Relaxed structures from a DFT study of one In atom on free-standing pristine monolayer 1H-MoSe2

They can include metastable forms and reference structures, such as a clean host or a free molecule. Learned potentials proposed many of the starting structures, and made any amorphous part.

A slab (InMo27Se54, net moment 1 μB), relaxed in r2SCAN+rVV10:
82
Lattice="14.8664 8.5831 0 -14.8664 8.5831 0 0 0 17" pbc="T T F"
Se 1.659 0.959 5.731
Se -6.612 3.817 5.728
Se -3.309 3.812 5.732
Se 0.004 3.812 5.732
Se 3.306 3.817 5.728
Se 6.611 3.817 5.727
Se -11.564 6.681 5.732
Se -8.261 6.676 5.722
Se -4.957 6.675 5.722
Se -1.653 6.671 5.727
Se 1.651 6.675 5.722
Se 4.955 6.676 5.722
Se 8.258 6.681 5.732
Se -9.909 9.539 5.727
Se -6.608 9.537 5.722
Se -3.305 9.533 5.728
Se -0.001 9.533 5.728
Se 3.302 9.537 5.722
Se 6.603 9.539 5.728
Se 9.902 9.541 5.731
Se -4.952 12.396 5.732
Se -1.653 12.389 5.731
Se 1.646 12.396 5.732
Se 4.95 12.4 5.727
Se -1.653 0.954 5.764
Se 11.561 6.676 5.763
Se 0 15.259 5.763
Mo 0.031 1.917 7.397
Mo 3.31 1.911 7.389
Mo -8.263 4.772 7.381
Mo -4.96 4.774 7.383
Mo -1.653 4.766 7.387
Mo 1.654 4.774 7.383
Mo 4.957 4.772 7.381
Mo 8.26 4.77 7.387
Mo -9.905 7.629 7.383
Mo -6.608 7.63 7.379
Mo -3.306 7.625 7.381
Mo 0 7.625 7.381
Mo 3.303 7.629 7.379
Mo 6.6 7.629 7.384
Mo 13.214 7.629 7.415
Mo -13.192 7.653 7.397
Mo 9.886 7.653 7.397
Mo -8.256 10.492 7.381
Mo -4.96 10.485 7.383
Mo -1.653 10.482 7.389
Mo 1.654 10.485 7.383
Mo 4.95 10.491 7.381
Mo 8.251 10.495 7.389
Mo 11.529 10.499 7.396
Mo -3.296 13.32 7.397
Mo -0.01 13.32 7.397
Mo 3.301 13.352 7.387
Se -1.653 0.997 9.045
Se -6.616 3.824 9.04
Se -3.315 3.829 9.044
Se 0.009 3.829 9.045
Se 3.31 3.824 9.04
Se 6.606 3.815 9.038
Se -11.546 6.677 9.044
Se -8.256 6.677 9.039
Se -4.959 6.679 9.039
Se -1.653 6.676 9.038
Se 1.653 6.679 9.039
Se 4.95 6.676 9.039
Se 8.241 6.677 9.044
Se 11.525 6.655 9.046
Se -9.9 9.538 9.04
Se -6.61 9.533 9.039
Se -3.309 9.526 9.04
Se 0.004 9.526 9.04
Se 3.304 9.533 9.039
Se 6.594 9.538 9.04
Se -4.964 12.382 9.044
Se 1.658 12.382 9.044
Se 4.955 12.398 9.038
Se 0.036 15.238 9.046
Se 1.675 0.968 9.06
Se 9.885 9.551 9.06
Se -1.653 12.37 9.059
In 13.212 7.631 11.278

A slab (InMo27Se54, net moment 1 μB), relaxed in r2SCAN+rVV10:
82
Lattice="14.8664 8.5831 0 -14.8664 8.5831 0 0 0 17" pbc="T T F"
Se -1.659 0.963 5.71
Se 1.656 0.963 5.711
Se -6.611 3.819 5.694
Se -3.31 3.819 5.697
Se -0.001 3.815 5.701
Se 3.308 3.819 5.696
Se 6.609 3.819 5.694
Se -11.562 6.676 5.701
Se -8.263 6.68 5.694
Se -4.96 6.678 5.691
Se -1.654 6.674 5.694
Se 1.651 6.675 5.694
Se 4.957 6.678 5.69
Se 8.261 6.68 5.694
Se 11.56 6.676 5.701
Se -9.905 9.54 5.694
Se -6.607 9.54 5.691
Se -3.307 9.535 5.691
Se -0.002 9.532 5.693
Se 3.304 9.535 5.691
Se 6.605 9.54 5.691
Se 9.903 9.539 5.694
Se -4.954 12.399 5.695
Se -1.653 12.39 5.693
Se 1.65 12.39 5.692
Se 4.952 12.399 5.695
Se -0.002 15.254 5.721
Mo 8.259 4.773 7.35
Mo -6.609 7.632 7.349
Mo -3.307 7.628 7.348
Mo -0.002 7.627 7.349
Mo 3.305 7.629 7.348
Mo 6.607 7.632 7.348
Mo -4.957 10.491 7.348
Mo 4.954 10.491 7.348
Mo -0.003 1.919 7.362
Mo -8.262 4.773 7.35
Mo -4.961 4.775 7.351
Mo -1.654 4.772 7.355
Mo 1.652 4.772 7.355
Mo 4.959 4.776 7.35
Mo -13.195 7.635 7.36
Mo -9.909 7.636 7.355
Mo 9.907 7.635 7.355
Mo 13.192 7.637 7.36
Mo -11.538 10.502 7.355
Mo -8.256 10.494 7.351
Mo -1.656 10.485 7.351
Mo 1.653 10.485 7.351
Mo 8.254 10.493 7.351
Mo 11.537 10.501 7.355
Mo -3.3 13.343 7.354
Mo -0.001 13.313 7.355
Mo 3.297 13.343 7.354
Se -1.669 0.968 9.011
Se 1.666 0.969 9.009
Se -6.613 3.82 9.006
Se -3.317 3.828 9.009
Se -0.001 3.827 9.015
Se 3.314 3.828 9.008
Se 6.61 3.82 9.006
Se -11.553 6.671 9.016
Se -8.258 6.679 9.007
Se -4.96 6.681 9.006
Se -1.655 6.681 9.007
Se 1.653 6.681 9.007
Se 4.957 6.681 9.006
Se 8.255 6.679 9.007
Se 11.551 6.671 9.016
Se -9.893 9.542 9.012
Se -6.604 9.539 9.006
Se -3.309 9.533 9.005
Se -0.002 9.53 9.006
Se 3.307 9.533 9.005
Se 6.602 9.539 9.006
Se 9.891 9.541 9.012
Se -4.958 12.395 9.006
Se -1.658 12.378 9.012
Se 1.656 12.378 9.013
Se 4.955 12.396 9.006
Se -0.002 15.239 8.993
In 0.009 17.073 11.31

A slab (InMo27Se54, net moment 1 μB), relaxed in r2SCAN+rVV10:
82
Lattice="14.8664 8.5831 0 -14.8664 8.5831 0 0 0 17" pbc="T T F"
Se -6.592 3.805 5.729
Se -3.293 3.808 5.732
Se 3.331 3.808 5.733
Se -8.245 6.667 5.728
Se -4.94 6.666 5.729
Se -1.637 6.661 5.734
Se 1.676 6.662 5.734
Se 4.978 6.666 5.729
Se 8.283 6.667 5.728
Se -9.892 9.531 5.734
Se -6.588 9.526 5.723
Se -3.285 9.524 5.723
Se 0.019 9.52 5.728
Se 3.323 9.525 5.723
Se 6.627 9.526 5.723
Se 9.93 9.531 5.734
Se -8.236 12.388 5.729
Se -4.936 12.386 5.723
Se -1.633 12.382 5.729
Se 1.671 12.382 5.729
Se 4.974 12.386 5.723
Se -3.28 15.245 5.734
Se 0.019 15.238 5.732
Se 3.318 15.245 5.734
Se 0.02 3.804 5.766
Se -13.195 9.525 5.766
Se 13.233 9.524 5.766
Mo -3.309 1.919 7.399
Mo 0.019 1.895 7.418
Mo -4.944 4.761 7.391
Mo -1.666 4.765 7.398
Mo 1.704 4.766 7.399
Mo 4.982 4.761 7.391
Mo -9.894 7.619 7.388
Mo -6.591 7.621 7.383
Mo -3.288 7.623 7.385
Mo 0.019 7.616 7.388
Mo 3.326 7.624 7.385
Mo 6.63 7.621 7.383
Mo 9.932 7.619 7.389
Mo -11.519 10.503 7.399
Mo -8.233 10.479 7.385
Mo -4.936 10.479 7.38
Mo -1.634 10.474 7.382
Mo 1.672 10.474 7.382
Mo 4.974 10.479 7.38
Mo 8.272 10.479 7.385
Mo -6.584 13.341 7.383
Mo -3.288 13.334 7.385
Mo 0.019 13.331 7.391
Mo 3.326 13.334 7.385
Mo 6.622 13.341 7.383
Mo -1.624 16.168 7.398
Mo 1.661 16.168 7.398
Se 0.019 3.847 9.047
Se -8.24 6.664 9.04
Se -4.944 6.674 9.041
Se -1.643 6.678 9.046
Se 1.681 6.679 9.046
Se 4.982 6.674 9.041
Se 8.278 6.664 9.04
Se -13.157 9.503 9.048
Se -9.874 9.527 9.046
Se -6.584 9.526 9.04
Se -3.287 9.528 9.04
Se 0.019 9.526 9.04
Se 3.325 9.529 9.04
Se 6.622 9.526 9.04
Se 9.912 9.527 9.046
Se 13.195 9.503 9.047
Se -8.228 12.388 9.041
Se -4.938 12.382 9.04
Se -1.638 12.375 9.041
Se 1.675 12.375 9.041
Se 4.976 12.383 9.04
Se 8.266 12.388 9.041
Se -3.292 15.231 9.046
Se 3.33 15.231 9.045
Se -3.309 3.817 9.062
Se 3.348 3.818 9.062
Se 0.019 15.219 9.062
In 0.017 1.897 11.277

A slab (InMo27Se54, net moment 1 μB), relaxed in r2SCAN+rVV10:
82
Lattice="14.8664 8.5831 0 -14.8664 8.5831 0 0 0 17" pbc="T T F"
Se 8.01 6.531 6.745
Se 0.426 15 6.654
Se -1.726 1.203 6.818
Se -6.549 3.798 6.848
Se 3.271 3.78 6.845
Se -0.003 3.867 6.841
Se -3.3 4.075 6.755
Se -11.359 6.6 6.817
Se -8.167 6.643 6.833
Se 4.879 6.621 6.836
Se 11.324 6.584 6.837
Se 1.638 6.679 6.836
Se -4.931 6.758 6.837
Se -1.622 6.774 6.834
Se -9.894 9.487 6.841
Se -6.607 9.534 6.836
Se 3.355 9.486 6.836
Se 6.635 9.492 6.847
Se -3.281 9.591 6.845
Se 0.028 9.566 6.84
Se -8.343 12.316 6.831
Se 1.809 12.283 6.825
Se 5.056 12.34 6.841
Se -5.037 12.362 6.837
Se -13.172 9.5 6.859
Se 9.959 9.486 6.9
Se -1.614 12.458 6.876
Mo 0.062 1.979 8.503
Mo -3.297 2.36 8.505
Mo -8.18 4.742 8.505
Mo 4.907 4.718 8.504
Mo 8.124 4.7 8.504
Mo 1.64 4.784 8.504
Mo -4.936 4.866 8.506
Mo -1.654 4.893 8.504
Mo 9.491 7.357 8.504
Mo -12.933 7.542 8.502
Mo -9.791 7.577 8.504
Mo 3.282 7.597 8.504
Mo 6.516 7.563 8.505
Mo -6.574 7.651 8.505
Mo -3.276 7.697 8.504
Mo 0.022 7.674 8.504
Mo 11.721 8.441 8.504
Mo -8.273 10.444 8.504
Mo 1.729 10.433 8.503
Mo 5.005 10.438 8.505
Mo -11.542 10.454 8.503
Mo -4.972 10.486 8.504
Mo -1.619 10.525 8.503
Mo 8.267 10.474 8.506
Mo 0.208 13.22 8.501
Mo -3.397 13.274 8.503
Mo 3.432 13.286 8.503
In -0.77 16.219 8.497
Se -13.173 9.5 10.147
Se 9.961 9.485 10.111
Se -1.613 12.458 10.128
Se -1.724 1.202 10.189
Se -6.55 3.799 10.164
Se 3.271 3.779 10.162
Se -0.002 3.867 10.167
Se -11.36 6.6 10.189
Se -8.168 6.644 10.176
Se 4.878 6.621 10.172
Se 11.326 6.583 10.17
Se 1.638 6.678 10.171
Se -4.93 6.759 10.173
Se -1.621 6.774 10.175
Se -9.894 9.487 10.167
Se -6.607 9.535 10.172
Se 3.353 9.486 10.172
Se 6.633 9.492 10.164
Se -3.28 9.592 10.163
Se 0.028 9.567 10.167
Se -8.343 12.316 10.178
Se 1.807 12.284 10.179
Se 5.054 12.341 10.168
Se -5.036 12.362 10.171
Se -3.299 4.075 10.255
Se 8.011 6.531 10.264
Se 0.423 15.003 10.346

A slab (InMo27Se54, net moment 1 μB), relaxed in r2SCAN+rVV10:
82
Lattice="14.8664 8.5831 0 -14.8664 8.5831 0 0 0 17" pbc="T T F"
Se 3.278 14.635 6.087
Se 4.959 6.683 7.121
Se 8.272 6.676 7.134
Se -10.081 9.467 7.119
Se -3.347 9.517 7.126
Se -0.039 9.509 7.127
Se 3.306 9.514 7.101
Se 6.643 9.523 7.11
Se 1.517 12.332 7.102
Se 5.054 12.325 7.067
Se -8.281 12.368 7.144
Se -4.966 12.401 7.142
Se -6.579 3.817 7.155
Se -3.299 3.797 7.222
Se 3.294 3.86 7.202
Se -8.263 6.711 7.191
Se -4.967 6.66 7.163
Se -1.674 6.665 7.165
Se 1.629 6.664 7.162
Se -6.642 9.511 7.16
Se 9.944 9.542 7.194
Se -1.7 12.392 7.157
Se -3.256 15.283 7.23
Se 1.623 1.154 7.308
Se -0.038 3.822 7.266
Se -1.63 0.941 7.361
Se 0.141 15.272 7.425
Mo -11.969 7.631 7.757
Mo 3.314 13.28 8.595
Mo -8.255 4.774 8.784
Mo -4.962 4.774 8.842
Mo 4.969 4.811 8.807
Mo 8.242 4.764 8.787
Mo -6.585 7.619 8.847
Mo -3.325 7.631 8.81
Mo -0.021 7.636 8.81
Mo 3.306 7.637 8.784
Mo 6.608 7.636 8.779
Mo 9.882 7.618 8.836
Mo -8.298 10.464 8.82
Mo -4.984 10.486 8.794
Mo -1.707 10.46 8.786
Mo 1.647 10.458 8.762
Mo 4.976 10.464 8.755
Mo 8.251 10.484 8.807
Mo -3.341 13.337 8.839
Mo 3.357 2.048 8.934
Mo -1.683 4.818 8.881
Mo 1.644 4.812 8.875
Mo 11.532 10.502 8.918
Mo -0.073 13.213 8.881
Mo 13.112 7.615 9.026
Mo -9.72 7.725 8.959
Mo -0.083 2.047 9.051
In -13.899 8.039 9.708
Se 3.265 15.243 10.119
Se 3.313 9.544 10.426
Se 6.589 9.536 10.446
Se -0.009 9.55 10.44
Se 1.712 12.368 10.383
Se 4.908 12.404 10.362
Se -3.345 3.856 10.541
Se 3.365 3.977 10.536
Se -4.941 6.679 10.499
Se -1.675 6.743 10.498
Se 1.654 6.747 10.48
Se 4.966 6.72 10.452
Se 8.213 6.661 10.459
Se -6.617 9.547 10.468
Se -3.344 9.53 10.459
Se 9.841 9.524 10.51
Se -1.751 12.279 10.5
Se -8.251 12.396 10.452
Se -5.007 12.378 10.464
Se 8.229 12.386 10.463
Se -0.048 3.993 10.608
Se -8.173 6.605 10.575
Se 11.419 6.625 10.562
Se -9.862 9.608 10.588
Se 13.104 9.577 10.657
Se 1.739 1.481 10.913
Se -0.35 14.89 10.887
